Relaxed structures from a DFT study of a stack of pseudomorphic Si on Si0.75Ge0.25(001)

They can include metastable forms and reference structures, such as a clean host or a free molecule. Learned potentials proposed many of the starting structures, and made any amorphous part.

A periodic cell (Ge30Si210), relaxed in r2SCAN:
240
Lattice="12.287 0 0 0 12.287 0 0 0 32.6992" pbc="T T T"
Si 7.988 0.604 0.691
Si 11.671 1.871 0.696
Si 3.066 3.061 0.714
Si 6.742 4.327 0.693
Ge 10.44 5.526 0.717
Si 1.846 6.747 0.712
Si 5.52 7.999 0.709
Ge 9.206 9.22 0.717
Ge 0.634 10.406 0.694
Si 4.308 11.673 0.718
Si 6.162 6.165 2.05
Ge 0.013 0.026 2.082
Si 3.693 1.227 2.074
Ge 7.377 2.466 2.076
Si 11.07 3.668 2.099
Si 2.429 4.896 2.055
Si 9.841 7.377 2.113
Si 1.241 8.56 2.102
Si 4.902 9.829 2.081
Si 8.552 11.08 2.082
Si 5.52 1.814 3.446
Si 0.608 4.315 3.444
Ge 4.288 5.548 3.424
Si 7.985 6.773 3.422
Si 6.733 10.449 3.446
Si 1.881 0.616 3.452
Si 9.247 3.058 3.461
Si 11.688 7.969 3.46
Si 3.068 9.221 3.451
Ge 10.403 11.676 3.481
Si 6.144 0.004 4.815
Ge 1.221 2.458 4.844
Ge 8.611 4.923 4.829
Si 0.005 6.135 4.832
Si 3.646 7.387 4.817
Si 7.363 8.596 4.767
Si 11.075 9.8 4.804
Si 2.489 11.076 4.801
Si 9.81 1.256 4.868
Ge 4.915 3.66 4.851
Si 7.961 0.647 6.189
Si 11.642 1.843 6.236
Si 3.059 3.077 6.249
Si 6.769 4.292 6.228
Si 10.478 5.516 6.217
Si 1.84 6.745 6.191
Ge 5.531 7.958 6.172
Ge 9.22 9.166 6.17
Ge 0.625 10.463 6.189
Si 4.301 11.722 6.168
Si 1.22 8.578 7.54
Si -0.001 0.028 7.598
Si 3.689 1.237 7.576
Si 7.371 2.463 7.577
Si 11.06 3.685 7.595
Si 2.452 4.922 7.58
Si 6.138 6.109 7.582
Si 9.813 7.317 7.575
Ge 4.927 9.876 7.557
Ge 8.617 11.079 7.571
Si 1.849 0.635 8.937
Si 5.527 1.871 8.928
Si 9.21 3.06 8.944
Si 0.619 4.305 8.948
Si 4.302 5.495 8.935
Si 7.978 6.711 8.922
Ge 11.663 7.988 8.949
Ge 3.034 9.229 8.947
Si 6.772 10.451 8.948
Si 10.471 11.684 8.97
Ge 6.173 0.027 10.314
Si 9.822 1.224 10.305
Si 1.263 2.475 10.297
Si 4.912 3.679 10.32
Si 8.566 4.89 10.293
Si 0.025 6.132 10.322
Ge 3.693 7.336 10.344
Ge 7.382 8.583 10.314
Si 11.055 9.852 10.347
Si 2.401 11.088 10.311
Si 8.024 0.634 11.714
Ge 11.697 1.814 11.673
Si 3.073 3.083 11.687
Si 6.75 4.296 11.681
Ge 10.417 5.559 11.663
Si 1.826 6.735 11.719
Si 5.549 7.947 11.72
Si 9.223 9.245 11.706
Si 0.613 10.438 11.696
Ge 4.261 11.686 11.69
Si 7.389 2.476 13.045
Si 1.25 8.603 13.042
Si 3.645 1.252 13.066
Ge 11.057 3.693 13.095
Si 2.469 4.91 13.067
Si 6.151 6.119 13.075
Si 9.788 7.405 13.058
Ge 4.925 9.802 13.099
Si 8.608 11.072 13.071
Si 0.01 12.247 13.08
Si 1.844 0.579 14.426
Ge 5.527 1.847 14.434
Si 9.178 3.1 14.446
Si 0.652 4.297 14.431
Si 4.303 5.529 14.435
Si 7.979 6.764 14.435
Ge 11.661 8.019 14.418
Si 10.449 11.663 14.426
Si 3.048 9.191 14.459
Si 6.793 10.454 14.457
Ge 9.809 1.232 15.808
Ge 1.241 2.44 15.816
Si 4.917 3.715 15.819
Si 8.591 4.934 15.806
Ge 0.018 6.128 15.826
Si 3.691 7.363 15.804
Si 7.38 8.602 15.801
Si 11.047 9.861 15.822
Si 2.454 11.044 15.8
Si 6.141 12.265 15.82
Si 7.953 0.601 17.191
Si 11.664 1.845 17.202
Si 3.104 3.081 17.188
Si 6.759 4.314 17.167
Si 10.421 5.517 17.182
Si 1.879 6.764 17.194
Si 5.534 7.992 17.154
Si 9.214 9.215 17.166
Si 0.612 10.453 17.165
Si 4.292 11.662 17.16
Si 3.695 1.224 18.522
Si 7.365 2.464 18.523
Si 11.049 3.688 18.539
Si 2.467 4.914 18.539
Si 6.144 6.153 18.52
Si 9.829 7.374 18.523
Si 1.233 8.61 18.522
Si 4.912 9.826 18.517
Si 8.593 11.05 18.53
Si -0.001 12.285 18.533
Si 1.847 0.618 19.875
Si 5.53 1.843 19.88
Si 9.207 3.068 19.883
Si 0.614 4.304 19.88
Si 4.308 5.534 19.884
Si 7.985 6.763 19.876
Si 11.676 7.987 19.871
Si 3.073 9.22 19.877
Si 6.751 10.439 19.879
Si 10.44 11.668 19.878
Si 6.145 -0.001 21.23
Si 9.826 1.225 21.231
Si 1.228 2.459 21.228
Si 4.916 3.687 21.232
Si 8.597 4.917 21.229
Si 0.001 6.147 21.229
Si 3.686 7.376 21.231
Si 7.369 8.6 21.233
Si 11.057 9.827 21.228
Si 2.46 11.063 21.23
Si 7.986 0.611 22.584
Si 11.671 1.843 22.579
Si 3.07 3.075 22.581
Si 6.758 4.3 22.584
Si 10.443 5.53 22.578
Si 1.843 6.761 22.581
Si 5.527 7.987 22.584
Si 9.214 9.214 22.582
Si 0.614 10.446 22.578
Si 4.301 11.676 22.582
Si 12.286 0.001 23.932
Si 3.685 1.232 23.932
Si 7.373 2.456 23.933
Si 11.057 3.687 23.931
Si 2.456 4.917 23.933
Si 6.142 6.143 23.935
Si 9.829 7.371 23.933
Si 1.227 8.604 23.933
Si 4.915 9.832 23.933
Si 8.601 11.057 23.936
Si 1.841 0.618 25.283
Si 5.528 1.843 25.283
Si 9.215 3.07 25.284
Si 0.613 4.303 25.284
Si 4.299 5.529 25.284
Si 7.987 6.756 25.285
Si 11.671 7.988 25.284
Si 3.071 9.219 25.283
Si 6.757 10.443 25.286
Si 10.444 11.674 25.287
Si 6.141 0 26.636
Si 9.83 1.23 26.64
Si 1.228 2.461 26.637
Si 4.914 3.686 26.634
Si 8.598 4.911 26.637
Si 12.285 6.145 26.637
Si 3.684 7.374 26.632
Si 7.373 8.6 26.636
Si 11.058 9.83 26.637
Si 2.457 11.062 26.634
Si 7.983 0.615 27.988
Si 11.674 1.847 27.991
Si 3.073 3.074 27.987
Si 6.754 4.297 27.988
Si 10.44 5.526 27.988
Si 1.843 6.761 27.986
Si 5.529 7.984 27.982
Si 9.214 9.217 27.989
Si 0.616 10.446 27.986
Si 4.298 11.675 27.989
Si 0.004 0.002 29.338
Si 3.685 1.233 29.343
Si 7.366 2.454 29.343
Si 11.057 3.688 29.347
Si 2.459 4.919 29.337
Si 6.135 6.141 29.337
Si 9.824 7.369 29.335
Si 1.232 8.604 29.338
Si 4.917 9.826 29.332
Si 8.599 11.061 29.341
Si 1.845 0.616 30.694
Si 5.524 1.844 30.702
Si 9.209 3.068 30.693
Si 0.621 4.305 30.692
Si 4.295 5.531 30.698
Si 7.975 6.759 30.684
Si 11.671 7.982 30.678
Si 3.081 9.211 30.689
Si 6.753 10.445 30.688
Si 10.447 11.681 30.686
Si 1.23 2.461 32.046
Si 8.574 4.912 32.03
Si 0.019 6.154 32.037
Si 7.343 8.595 32.034
Si 11.055 9.826 32.013
Si 2.495 11.062 32.032
Si 6.142 12.284 32.05
Si 9.832 1.23 32.051
Si 4.902 3.688 32.055
Si 3.683 7.373 32.058

A periodic cell (Ge30Si210), relaxed in HSE06:
240
Lattice="12.287 0 0 0 12.287 0 0 0 32.6992" pbc="T T T"
Si 7.988 0.604 0.684
Si 11.671 1.873 0.689
Si 3.065 3.06 0.708
Si 6.741 4.328 0.686
Ge 10.439 5.526 0.712
Si 1.847 6.746 0.706
Si 5.519 8 0.704
Ge 9.205 9.22 0.712
Ge 0.636 10.404 0.688
Si 4.309 11.673 0.713
Si 2.428 4.895 2.049
Si 6.163 6.167 2.043
Ge 0.013 0.027 2.077
Si 3.693 1.227 2.069
Ge 7.378 2.466 2.071
Si 11.071 3.666 2.095
Si 9.842 7.378 2.11
Si 1.243 8.557 2.098
Si 4.902 9.829 2.077
Si 8.548 11.082 2.077
Si 1.883 0.616 3.448
Si 5.519 1.812 3.441
Si 0.608 4.316 3.44
Ge 4.288 5.548 3.418
Si 7.985 6.774 3.417
Si 3.068 9.221 3.447
Si 6.731 10.45 3.442
Si 9.249 3.058 3.457
Si 11.689 7.967 3.458
Ge 10.401 11.677 3.479
Si 6.144 0.004 4.812
Ge 1.221 2.458 4.842
Ge 4.914 3.659 4.85
Ge 8.613 4.924 4.826
Si 0.005 6.134 4.829
Si 3.644 7.388 4.814
Si 7.362 8.596 4.761
Si 11.076 9.799 4.8
Si 2.491 11.077 4.796
Si 9.809 1.257 4.868
Si 7.959 0.649 6.187
Si 11.64 1.844 6.237
Si 6.77 4.291 6.229
Si 10.481 5.515 6.217
Si 1.839 6.744 6.189
Ge 5.53 7.957 6.169
Ge 9.22 9.163 6.166
Ge 0.626 10.465 6.186
Si 4.301 11.726 6.164
Si 3.058 3.078 6.251
Si 1.22 8.577 7.537
Si -0.001 0.03 7.6
Si 3.69 1.237 7.576
Si 7.371 2.463 7.577
Si 11.06 3.685 7.596
Si 2.451 4.923 7.58
Si 6.137 6.106 7.581
Si 9.812 7.313 7.575
Ge 4.927 9.878 7.555
Ge 8.619 11.079 7.569
Si 1.85 0.637 8.937
Si 5.527 1.873 8.928
Si 9.21 3.059 8.944
Si 0.62 4.306 8.949
Si 4.301 5.493 8.936
Si 7.977 6.708 8.921
Ge 3.033 9.229 8.948
Si 6.774 10.452 8.949
Ge 11.662 7.988 8.95
Si 10.473 11.684 8.972
Ge 6.174 0.029 10.316
Si 9.822 1.224 10.306
Si 1.266 2.477 10.297
Si 4.911 3.679 10.321
Si 8.563 4.888 10.293
Si 0.027 6.131 10.324
Ge 3.693 7.334 10.347
Ge 7.383 8.581 10.315
Si 2.397 11.09 10.312
Si 11.055 9.854 10.351
Si 8.027 0.635 11.719
Ge 11.699 1.813 11.675
Si 3.073 3.084 11.689
Si 6.749 4.295 11.683
Ge 10.415 5.56 11.665
Si 1.825 6.734 11.724
Si 5.55 7.944 11.726
Si 9.222 9.247 11.709
Si 0.613 10.438 11.699
Ge 4.259 11.687 11.692
Si 7.39 2.477 13.047
Si 1.251 8.604 13.045
Si 3.643 1.254 13.069
Ge 11.057 3.693 13.098
Si 2.47 4.91 13.071
Si 6.152 6.117 13.08
Si 9.786 7.407 13.062
Ge 4.925 9.802 13.105
Si 8.609 11.073 13.075
Si 0.011 12.245 13.085
Si 1.844 0.577 14.43
Ge 5.527 1.848 14.438
Si 0.654 4.297 14.435
Si 4.303 5.529 14.439
Si 7.978 6.765 14.44
Ge 11.661 8.02 14.422
Si 10.45 11.662 14.43
Si 9.176 3.103 14.451
Si 3.046 9.189 14.465
Si 6.795 10.454 14.463
Ge 9.807 1.232 15.813
Ge 1.242 2.439 15.822
Si 4.917 3.717 15.825
Si 8.59 4.935 15.811
Ge 0.019 6.129 15.832
Si 3.692 7.362 15.809
Si 7.381 8.603 15.806
Si 11.046 9.863 15.828
Si 2.454 11.043 15.805
Si 6.141 12.264 15.826
Si 7.951 0.6 17.198
Si 11.663 1.845 17.209
Si 3.106 3.082 17.194
Si 6.759 4.315 17.172
Si 10.42 5.516 17.188
Si 1.882 6.764 17.201
Si 5.534 7.992 17.158
Si 9.213 9.215 17.172
Si 0.612 10.454 17.17
Si 4.291 11.662 17.164
Si 3.696 1.223 18.526
Si 7.364 2.464 18.527
Si 11.049 3.688 18.545
Si 2.468 4.914 18.545
Si 6.144 6.154 18.525
Si 9.829 7.374 18.527
Si 1.234 8.611 18.527
Si 4.912 9.826 18.521
Si 8.592 11.049 18.536
Si -0.001 12.285 18.538
Si 1.847 0.618 19.879
Si 5.53 1.843 19.884
Si 9.206 3.068 19.887
Si 0.614 4.304 19.884
Si 4.309 5.534 19.888
Si 7.985 6.763 19.88
Si 11.676 7.987 19.875
Si 3.073 9.221 19.881
Si 6.751 10.438 19.883
Si 10.44 11.668 19.882
Si 6.145 -0.001 21.233
Si 9.826 1.225 21.233
Si 1.228 2.459 21.231
Si 4.916 3.687 21.235
Si 8.597 4.917 21.231
Si 0.001 6.147 21.232
Si 3.686 7.377 21.234
Si 7.369 8.6 21.236
Si 11.057 9.826 21.231
Si 2.46 11.063 21.232
Si 7.986 0.61 22.585
Si 11.671 1.843 22.58
Si 3.07 3.075 22.582
Si 6.758 4.3 22.585
Si 10.443 5.53 22.58
Si 1.843 6.761 22.583
Si 5.527 7.987 22.586
Si 9.214 9.214 22.584
Si 0.614 10.446 22.58
Si 4.301 11.676 22.584
Si 12.285 0.001 23.933
Si 3.685 1.232 23.933
Si 7.373 2.455 23.934
Si 11.057 3.687 23.931
Si 2.455 4.917 23.933
Si 6.142 6.143 23.935
Si 9.829 7.371 23.933
Si 1.227 8.604 23.933
Si 4.915 9.832 23.934
Si 8.601 11.057 23.937
Si 1.841 0.618 25.283
Si 5.528 1.843 25.283
Si 9.215 3.07 25.284
Si 0.613 4.303 25.283
Si 4.299 5.529 25.283
Si 7.987 6.756 25.284
Si 11.671 7.988 25.284
Si 3.071 9.219 25.282
Si 6.757 10.443 25.285
Si 10.444 11.674 25.286
Si 6.141 0 26.634
Si 9.83 1.23 26.639
Si 1.228 2.461 26.635
Si 4.914 3.685 26.633
Si 8.598 4.911 26.635
Si 12.285 6.145 26.636
Si 3.684 7.374 26.63
Si 7.373 8.599 26.634
Si 11.058 9.83 26.636
Si 2.457 11.062 26.633
Si 7.982 0.614 27.985
Si 11.674 1.847 27.988
Si 3.073 3.074 27.985
Si 6.754 4.297 27.986
Si 10.44 5.526 27.985
Si 1.843 6.761 27.983
Si 5.529 7.984 27.979
Si 9.214 9.217 27.986
Si 0.616 10.446 27.983
Si 4.298 11.675 27.986
Si 0.005 0.002 29.334
Si 3.686 1.233 29.339
Si 7.365 2.454 29.339
Si 11.057 3.688 29.344
Si 2.459 4.919 29.333
Si 6.134 6.141 29.333
Si 9.823 7.369 29.331
Si 1.232 8.604 29.334
Si 4.917 9.826 29.327
Si 8.599 11.062 29.337
Si 1.845 0.616 30.69
Si 5.524 1.844 30.698
Si 9.208 3.068 30.688
Si 0.622 4.305 30.687
Si 4.295 5.531 30.694
Si 7.974 6.759 30.678
Si 11.671 7.982 30.672
Si 3.082 9.21 30.684
Si 6.752 10.445 30.683
Si 10.447 11.681 30.681
Si 9.833 1.23 32.045
Si 1.231 2.461 32.04
Si 8.572 4.912 32.023
Si 0.02 6.155 32.031
Si 7.341 8.594 32.028
Si 11.055 9.826 32.005
Si 2.498 11.062 32.026
Si 6.142 12.284 32.044
Si 4.901 3.688 32.05
Si 3.683 7.372 32.053
